Relaxed surfaces of ZrGeGa2 (Cmcm)

Miller indices refer to the conventional cell with roughly a = 3.9 Å, b = 37.9 Å, c = 3.9 Å. A slab's termination, or an adsorbate's site, needn't be the most stable one. Unless it was free, the lattice is the bulk crystal's, which may come from another functional.

A (010) slab (8 Ga, 4 Ge and 4 Zr atoms), relaxed in r2SCAN:
16
Lattice="3.8577 0 0 0 3.8788 0 0 0 31.5432" pbc="T T F"
Ge 2.893 1.939 7.479
Ga 0.964 0 7.619
Zr 0.964 1.939 9.73
Ga 2.893 0 9.936
Ga 2.893 1.939 12.039
Ga 0.964 0 12.068
Zr 2.893 0 14.302
Ge 0.964 1.939 14.828
Ge 2.893 1.939 16.715
Zr 0.964 0 17.242
Ga 2.893 0 19.475
Ga 0.964 1.939 19.505
Ga 0.964 0 21.607
Zr 2.893 1.939 21.813
Ga 2.893 0 23.924
Ge 0.964 1.939 24.064

A (171) slab (40 Ga, 20 Ge and 20 Zr atoms), relaxed in r2SCAN:
80
Lattice="5.4705 0 0 1.3155 21.2483 0 0 0 25.9448" pbc="T T F"
Ga 4.835 3.512 7.31
Ge 3.393 6.244 7.539
Ga 0.634 6.419 7.717
Zr 2.088 3.885 7.872
Ge 6.173 19.382 7.863
Ga 0.696 1.154 8.01
Ga 3.468 1.205 8.002
Ga 4.763 11.732 8.117
Ge 4.762 17.259 8.168
Ge 0.688 8.899 8.323
Ga 6.241 13.924 8.312
Ga 3.303 13.966 8.288
Zr 2.006 16.715 8.29
Zr 3.43 19.803 8.328
Zr 2.039 11.292 8.393
Ga 3.349 8.642 8.468
Ge 0.703 5.047 10.013
Ga 3.456 5.19 9.981
Ga 2.086 2.297 10.139
Zr 4.819 2.665 10.333
Zr 4.77 15.336 10.368
Ge 3.431 18.09 10.447
Ga 2.023 21.182 10.443
Ga 4.783 21.196 10.455
Zr 4.767 9.985 10.597
Ga 3.439 12.688 10.643
Ga 6.144 12.681 10.638
Zr 6.136 18.575 10.67
Ge 2.044 15.791 10.774
Ga 0.715 7.44 10.887
Ga 2.032 10.198 10.852
Ge 3.48 7.496 11.006
Ge 3.461 3.873 12.482
Ga 0.717 3.956 12.531
Ga 4.855 1.1 12.647
Zr 2.114 1.452 12.797
Ge 6.165 16.839 12.849
Zr 2.078 14.065 12.889
Ga 4.802 19.946 12.907
Ga 2.085 19.962 12.909
Ga 3.415 11.444 13.036
Ga 6.169 11.459 13.038
Zr 2.071 8.705 13.148
Ge 4.806 14.567 13.096
Zr 3.423 17.341 13.056
Ga 4.8 9.057 13.298
Ga 3.468 6.201 13.414
Ge 0.724 6.284 13.463
Ge 0.705 2.661 14.939
Ga 3.47 2.717 15.058
Ga 3.469 21.207 15.093
Ge 3.457 15.615 15.171
Zr 4.889 0.172 15.347
Zr 4.835 12.83 15.275
Ga 2.062 18.718 15.301
Ga 4.827 18.724 15.307
Ga 0.717 10.209 15.49
Ga 3.478 10.223 15.502
Ge 2.069 13.316 15.498
Zr 4.836 7.492 15.612
Zr 6.201 16.069 15.577
Ga 2.098 7.86 15.806
Ge 3.482 5.111 15.931
Ga 0.729 4.967 15.963
Ga 0.836 1.516 17.477
Ge 3.496 1.258 17.622
Zr 2.07 11.603 17.617
Ga 4.73 17.482 17.633
Zr 3.461 20.114 17.552
Zr 3.494 14.691 17.655
Ga 2.197 17.439 17.657
Ge 6.209 14.146 17.777
Ga 6.208 19.674 17.828
Ga 0.717 8.952 17.943
Ga 3.489 9.003 17.935
Zr 2.097 6.273 18.072
Ge 4.798 12.023 18.082
Ga 3.551 3.738 18.228
Ge 0.792 3.913 18.405
Ga 4.82 6.645 18.635

A (151) slab (40 Ga, 20 Ge and 20 Zr atoms), relaxed in r2SCAN:
80
Lattice="5.4705 0 0 -1.4049 20.1644 0 0 0 27.5957" pbc="T T F"
Zr -0.678 16.339 7.84
Ge 2.059 16.982 7.753
Ga 2.029 11.488 8.227
Ga 0.569 13.693 8.167
Ga 3.504 13.669 8.203
Ga 2.114 3.205 8.345
Ge 0.673 5.954 8.259
Ga 3.369 6.133 8.393
Zr -0.696 11.057 8.577
Ge 3.439 8.653 8.788
Zr 4.84 3.639 8.861
Ga 0.608 8.422 8.946
Ga 0.738 0.979 9.276
Ga 3.476 0.994 9.311
Ge 0.706 18.414 9.382
Zr 3.44 18.533 9.857
Zr 2.048 15.302 10.097
Ge -0.661 15.88 10.411
Ga 0.698 12.739 10.644
Ga 3.4 12.707 10.637
Ge 3.456 5.068 10.846
Ga 0.737 5.196 10.807
Zr 2.022 10.025 10.872
Ga -0.71 10.326 11.161
Ga 4.859 2.374 11.306
Zr 2.114 2.73 11.429
Ga 3.472 7.548 11.452
Ge 0.759 7.598 11.589
Ga 0.779 0.067 11.878
Ga 3.51 0.053 11.896
Ge 3.445 17.164 12.211
Zr 0.72 17.667 12.346
Zr -0.675 14.357 12.701
Ge 2.066 14.889 12.866
Ga 0.704 11.77 13.145
Ga 3.448 11.797 13.178
Ge 0.748 4.188 13.435
Ga 3.469 4.284 13.475
Zr 4.824 9.062 13.577
Ga 2.083 9.414 13.662
Ga 2.131 1.475 13.934
Zr 4.861 1.826 14.019
Ga 0.745 6.604 14.121
Ge 3.467 6.701 14.161
Ga -0.638 19.256 14.417
Ga 2.106 19.284 14.451
Ge 0.744 16.164 14.73
Zr 3.485 16.696 14.895
Zr 2.09 13.386 15.249
Ge -0.635 13.889 15.385
Ga 0.704 10.836 15.7
Ga 3.435 10.821 15.718
Ge 3.455 3.291 16.006
Ga 0.742 3.341 16.144
Zr 2.101 8.158 16.167
Ga 4.827 8.515 16.29
Ga 4.925 0.563 16.434
Zr 2.193 0.864 16.724
Ge 0.758 5.82 16.749
Ga 3.478 5.692 16.789
Ga -0.59 18.346 16.958
Ga 2.112 18.314 16.952
Ge 3.471 15.173 17.185
Zr 0.762 15.751 17.499
Zr -0.63 12.52 17.739
Ge 2.103 12.64 18.214
Ga 0.739 9.895 18.285
Ga 3.477 9.91 18.32
Ga 3.606 2.466 18.65
Zr 4.846 7.25 18.734
Ge 0.776 2.236 18.808
Zr 3.505 19.996 19.019
Ga 0.846 4.755 19.202
Ge 3.542 4.934 19.337
Ga 2.101 7.684 19.251
Ga -0.695 17.384 19.392
Ga 2.241 17.36 19.429
Ga 0.781 19.565 19.369
Ge 0.751 14.071 19.843
Zr 3.488 14.715 19.756

A (191) slab (40 Ga, 20 Ge and 20 Zr atoms), relaxed in r2SCAN with the first 22 atoms held:
80
Lattice="5.4705 0 0 -1.4347 22.6129 0 0 0 25.152" pbc="T T F"
Zr 2.1 0.302 10.749
Ge 3.46 2.766 10.718
Ga 0.725 2.845 10.768
Ga 3.46 4.88 12.089
Ge 0.725 4.958 12.14
Zr 2.085 7.422 12.108
Ga 4.82 7.752 12.322
Ga 0.71 10.193 12.276
Ga 3.445 10.182 12.269
Zr 2.07 12.795 12.334
Ge 0.695 15.581 12.511
Ge -0.665 13.268 12.641
Zr 3.43 16.054 12.818
Ga 0.68 21.097 12.83
Ga -0.68 18.656 12.876
Ga 2.055 18.666 12.883
Ge 0.74 1.278 13.012
Zr 3.415 21.426 13.044
Ga 3.475 1.356 13.063
Ga 0.74 3.391 14.384
Ge 3.475 3.469 14.434
Zr 4.835 5.934 14.403
Ge 0.24 8.523 7.079
Ga 4.742 10.998 7.324
Ga 3.281 8.017 7.534
Zr 2.009 10.531 7.604
Ga 0.751 13.112 7.808
Ga 3.299 13.177 7.802
Ge 0.696 18.595 7.81
Ga 2.126 1.451 7.877
Ge -0.714 16.452 7.932
Zr 1.999 15.903 8.015
Zr 3.431 18.987 8.32
Ga 2.021 21.646 8.267
Ga -0.685 21.671 8.273
Zr 4.85 1.769 8.498
Ge 0.687 4.181 8.472
Ga 3.344 4.235 8.521
Ge 3.451 6.521 9.682
Ga 0.632 6.386 9.778
Zr 4.82 9.051 9.824
Ga 2.069 9.109 9.909
Ga 0.687 11.644 10
Ga 3.449 11.655 9.995
Zr -0.697 14.344 9.985
Ge 3.426 17.079 10.28
Ge 2.051 14.74 10.403
Zr 0.666 17.531 10.515
Ga 2.012 20.15 10.546
Ga 3.398 22.506 10.499
Ga -0.691 20.162 10.58
Ga 0.72 8.687 14.572
Ga 3.488 8.698 14.606
Zr -0.636 11.317 14.637
Ga 2.103 6.342 14.653
Ge 3.449 14.109 14.749
Ge 2.075 11.77 14.872
Zr 0.727 14.505 15.167
Ga -0.657 17.205 15.152
Ga 2.051 17.194 15.157
Ga 3.432 19.74 15.243
Zr 0.68 19.798 15.328
Ga -0.602 22.462 15.374
Ge 2.05 22.327 15.47
Ga 3.591 2.001 16.631
Ge 0.778 2.055 16.68
Zr 2.085 4.467 16.654
Zr 2.069 9.862 16.832
Ga 0.715 7.178 16.879
Ga 3.48 7.202 16.885
Zr 3.501 12.946 17.137
Ge 0.744 12.397 17.22
Ga 4.809 4.785 17.275
Ge 4.804 10.254 17.342
Ga -0.721 15.737 17.344
Ga 2.201 15.672 17.35
Zr 3.491 18.318 17.548
Ga 2.219 20.832 17.618
Ga 0.758 17.85 17.828
Ge -0.21 20.325 18.073
